Relaxed point defects in AgAlZn3TeS4 (P1)

Each is one defect in a periodic cell, named by the atoms that it adds and removes. Nearby atoms may have rearranged, and its site needn't be the most stable one. Unless it was free, the lattice is the bulk crystal's, which may come from another functional.

Al in place of one Te atom (Ag5Al6S20Te4Zn15, charge +4, atomic moments summing to 0.4 μB), loosely relaxed in r2SCAN:
50
Lattice="7.9603 6.724 0.0824 -3.4198 8.7142 4.7311 3.5147 -2.8885 9.5011" pbc="T T T"
Zn -0.104 3.369 1.682
S 6.76 8.066 1.83
S 2.146 3.183 2.455
Al 2.645 5.339 2.534
Te -1.211 4.859 3.583
Zn 0.021 7.194 3.852
Zn 6.973 7.511 3.971
S 3.379 13.272 4.341
Al 7.709 4.052 4.358
S 8.796 6.102 4.44
S 2.253 6.519 4.362
Ag 2.46 2.408 4.776
Ag 3.276 8.887 4.814
S -1.066 8.411 5.533
S 4.648 1.544 5.588
S 5.665 8.302 5.626
Zn 0.033 10.455 5.847
Zn 6.935 10.227 5.888
Zn 3.527 11.834 6.057
Zn 5.694 3.459 6.258
Zn 2.259 5.33 6.393
S 8.025 3.289 6.514
S 1.086 3.352 6.569
S 2.165 10.207 6.655
Zn 9.254 5.329 6.751
S 4.485 5.094 7.214
S 5.537 11.914 7.309
Al -1.261 7.205 7.38
Al 4.378 0.383 7.534
Al 5.514 7.084 7.539
Te 1.109 6.781 8.274
Te 7.943 6.753 8.404
Zn 1.26 2.315 8.618
Zn 2.348 9.049 8.642
Zn 8.077 2.097 8.769
S 4.511 8.337 9.127
S 3.424 1.63 9.152
Ag 3.525 -2.833 9.457
Ag 4.671 3.822 9.512
Ag 5.828 10.38 9.565
S 7.094 3.491 10.337
S 8.157 10.267 10.372
Zn 1.311 5.575 10.629
Zn 8.089 5.605 10.784
S 3.491 5.229 11.244
Zn 4.655 7.201 11.165
S 0.055 7.055 11.954
S 6.826 7.069 12.04
Al 7.852 9.066 12.243
Te 3.421 8.649 12.985

Al in place of one Te atom (Ag5Al6S20Te4Zn15, charge -2, atomic moments summing to 0.5 μB), relaxed in r2SCAN:
50
Lattice="7.9603 6.724 0.0824 -3.4198 8.7142 4.7311 3.5147 -2.8885 9.5011" pbc="T T T"
Ag 7.875 6.681 0.115
Zn 0.009 3.317 1.665
S 6.778 8.088 1.908
S 2.197 3.186 2.46
Al 3.372 5.18 2.775
Te -1.17 4.804 3.526
Al 5.675 4.808 3.595
Zn 0.019 7.126 3.87
Zn 6.692 6.933 4.054
S 2.183 6.436 4.344
S 1.161 -0.275 4.38
S 3.38 13.107 4.461
Ag 2.392 1.952 4.7
Ag 3.45 8.605 4.736
S 4.766 1.591 5.62
S -1.074 8.324 5.588
Zn 6.046 3.738 5.744
S 5.815 8.421 5.705
Zn 0.056 10.371 5.978
Zn 6.973 10.422 6.032
Zn 2.394 5.346 6.391
S 1.221 3.344 6.507
Zn 9.232 5.29 6.477
S 2.255 9.968 6.509
S 8.125 3.282 6.652
Zn 3.272 12.07 6.712
S 4.585 5.145 7.207
S 5.681 11.86 7.301
Al 4.463 0.387 7.494
Al -1.331 7.152 7.518
Al 5.527 7.16 7.541
Te 1.152 6.733 8.299
Te 7.999 6.724 8.352
Zn 1.269 2.308 8.57
Zn 2.34 9.076 8.628
Zn 8.165 2.289 8.726
S 3.451 1.612 9.114
S 4.551 8.382 9.181
Ag 4.587 3.915 9.43
Ag 5.759 10.631 9.53
S 6.945 3.511 10.309
S 8.155 10.215 10.396
Zn 8.132 5.489 10.72
Zn 1.262 5.571 10.672
Zn 4.644 7.247 11.227
S 3.458 5.264 11.288
S 6.858 7.022 12.005
S 0.043 7.074 12.008
Al 7.85 9.037 12.316
Te 3.476 8.687 13.09

Al in place of one Ag atom (Ag4Al6S20Te5Zn15, charge +2), relaxed in r2SCAN:
50
Lattice="7.9603 6.724 0.0824 -3.4198 8.7142 4.7311 3.5147 -2.8885 9.5011" pbc="T T T"
Al 7.961 6.726 0.1
Zn 0.077 3.39 1.659
S 6.918 7.985 1.707
S 2.223 3.174 2.541
Al 3.2 5.211 2.812
Te -1.151 4.746 3.546
Te 5.64 4.759 3.65
Zn 0.045 7.073 3.773
Zn 6.931 7.006 3.965
S 1.164 -0.334 4.417
S 2.208 6.472 4.412
S 3.47 13.4 4.456
Ag 2.319 1.938 4.786
Ag 3.446 8.681 4.775
S -1.253 8.353 5.517
S 4.691 1.505 5.642
S 5.829 8.293 5.583
Zn 0.074 10.471 5.936
Zn 5.791 3.575 6.021
Zn 6.933 10.321 6.019
S 1.167 3.339 6.533
Zn 2.326 5.319 6.46
S 2.25 10.073 6.527
S 8.009 3.268 6.595
Zn 9.127 5.254 6.56
Zn 3.424 12.054 6.554
S 4.523 5.1 7.27
S 5.63 11.822 7.285
Al -1.367 7.105 7.516
Al 5.533 7.109 7.502
Al 4.509 0.389 7.59
Te 1.105 6.797 8.299
Te 7.996 6.755 8.37
Zn 1.271 2.334 8.588
Zn 2.372 9.084 8.623
Zn 8.049 2.359 8.696
S 3.461 1.628 9.14
S 4.56 8.368 9.114
Ag 4.624 3.888 9.512
Ag 5.727 10.597 9.538
S 6.999 3.529 10.415
S 8.127 10.276 10.37
Zn 1.31 5.555 10.627
Zn 8.098 5.574 10.701
Zn 4.711 7.256 11.165
S 3.488 5.299 11.279
S 6.901 7.1 12.058
S 0.066 6.962 12.208
Al 7.931 9.108 12.271
Te 3.562 8.702 13.079

Al in place of one Ag atom (Ag4Al6S20Te5Zn15, charge +1, atomic moments summing to 0.5 μB), loosely relaxed in r2SCAN:
50
Lattice="7.9603 6.724 0.0824 -3.4198 8.7142 4.7311 3.5147 -2.8885 9.5011" pbc="T T T"
Zn 0.059 3.391 1.657
S 6.933 7.988 1.661
S 2.227 3.183 2.524
Al 3.208 5.209 2.802
Te -1.169 4.77 3.542
Te 5.66 4.787 3.619
Zn 0.033 7.106 3.862
Zn 6.919 7.059 3.894
S 1.138 -0.303 4.384
S 2.224 6.456 4.415
S 3.341 13.213 4.468
Ag 2.319 1.945 4.773
Ag 3.436 8.686 4.783
S 4.712 1.581 5.605
S -1.05 8.343 5.645
S 5.835 8.298 5.587
Zn 5.816 3.624 5.998
Zn 6.935 10.339 6.01
Zn 0.098 10.432 5.961
S 1.166 3.336 6.545
Zn 2.336 5.318 6.464
Zn 9.122 5.301 6.514
Zn 3.445 12.035 6.542
S 8.014 3.294 6.602
S 2.275 10.061 6.564
S 3.393 -1.593 7.281
S 4.537 5.114 7.277
S 5.659 11.845 7.301
Al 4.438 0.428 7.516
Al 5.532 7.13 7.518
Al -1.293 7.118 7.555
Te 1.155 6.746 8.357
Te 7.98 6.757 8.365
Zn 1.245 2.338 8.617
Zn 2.369 9.063 8.645
Zn 8.038 2.3 8.677
S 3.447 1.651 9.133
S 4.565 8.371 9.147
Ag 4.615 3.9 9.528
Ag 5.742 10.609 9.548
S 7 3.507 10.393
S 8.119 10.256 10.427
Zn 8.132 5.535 10.679
Zn 1.281 5.558 10.712
Zn 4.68 7.239 11.202
S 3.474 5.274 11.327
S 6.896 7.029 12.033
Al 7.864 9.057 12.319
Te 3.469 8.676 13.075
Al 0.192 5.776 14.128

Al in place of one Zn atom (Ag5Al6S20Te5Zn14, charge +1), loosely relaxed in r2SCAN:
50
Lattice="7.9603 6.724 0.0824 -3.4198 8.7142 4.7311 3.5147 -2.8885 9.5011" pbc="T T T"
Zn -0.015 3.372 1.682
S 6.811 8.107 1.865
S 2.264 3.123 2.487
Al 3.265 5.195 2.78
Te -1.154 4.822 3.557
Te 5.696 4.78 3.614
Zn 0.083 7.12 3.83
Zn 6.885 7.117 3.945
S 1.12 -0.309 4.388
S 2.255 6.422 4.391
S 3.381 13.198 4.421
Ag 2.332 1.901 4.787
Ag 3.418 8.689 4.779
S 4.72 1.548 5.64
S 5.793 8.324 5.647
S -0.997 8.389 5.598
Al 0.055 10.399 5.917
Zn 5.821 3.612 5.999
Zn 6.94 10.353 6.008
Zn 2.353 5.293 6.449
S 1.172 3.317 6.53
Zn 9.176 5.28 6.527
Zn 3.458 12.093 6.469
S 8.016 3.287 6.591
S 2.189 10.1 6.551
S 4.546 5.107 7.28
S 5.656 11.869 7.28
Al 4.404 0.36 7.539
Al -1.315 7.153 7.528
Al 5.532 7.127 7.551
Te 1.138 6.728 8.305
Te 7.982 6.721 8.376
Zn 1.248 2.303 8.605
Zn 8.141 2.317 8.672
Zn 2.332 9.03 8.662
S 3.451 1.621 9.149
S 4.542 8.39 9.156
Ag 3.505 -2.872 9.494
Ag 4.632 3.869 9.521
Ag 5.752 10.625 9.533
S 7.025 3.485 10.376
S 8.131 10.237 10.398
Zn 8.135 5.548 10.743
Zn 1.275 5.555 10.689
Zn 4.681 7.219 11.182
S 3.476 5.268 11.29
S 6.861 7.042 12.042
S 0.013 7.059 11.982
Al 7.869 9.054 12.302
Te 3.483 8.68 13.083
